Relaxed surfaces of Sr3FeN3 (P63/m)

Miller indices refer to the conventional cell with roughly a = 7.6 Å, c = 5.3 Å. A slab's termination, or an adsorbate's site, needn't be the most stable one. Unless it was free, the lattice is the bulk crystal's, which may come from another functional.

A (10-11) slab with NH2 added as an adsorbate (Fe4H2N13Sr12, net moment 1 μB), relaxed in r2SCAN with the first 15 atoms held:
31
Lattice="7.6124 0 0 3.8062 8.449 0 0 0 23.4377" pbc="T T F"
Sr 2.28 1.16 6.552
Sr 8.438 4.845 7.023
N 4.555 0.46 7.293
Sr 10.699 7.92 7.966
N 5.894 7.697 8.208
Fe 7.623 7.706 8.208
N 6.713 3.733 8.257
N 1.784 2.701 8.49
Sr 4.602 2.523 8.793
Fe 7.709 2.509 8.854
N 8.665 6.524 8.933
N 7.015 1.251 9.827
Sr 6.036 5.615 9.774
Sr 1.834 0.593 10.48
Sr 9.581 4.553 10.459
N 4.414 3.898 11.105
Sr 9.16 7.986 11.182
N 6.568 7.054 12.024
Fe 3.718 2.635 12.062
Sr 6.824 2.661 12.099
N 2.023 2.467 12.35
N 4.73 1.462 12.704
N 9.339 5.921 12.741
Fe 7.613 5.885 12.773
Sr 4.53 5.66 12.958
N 6.862 4.666 13.662
Sr 2.976 0.36 13.996
Sr 9.155 3.888 14.426
N 1.849 1.748 15.844
H 0.948 1.395 16.169
H 2.39 1.796 16.706
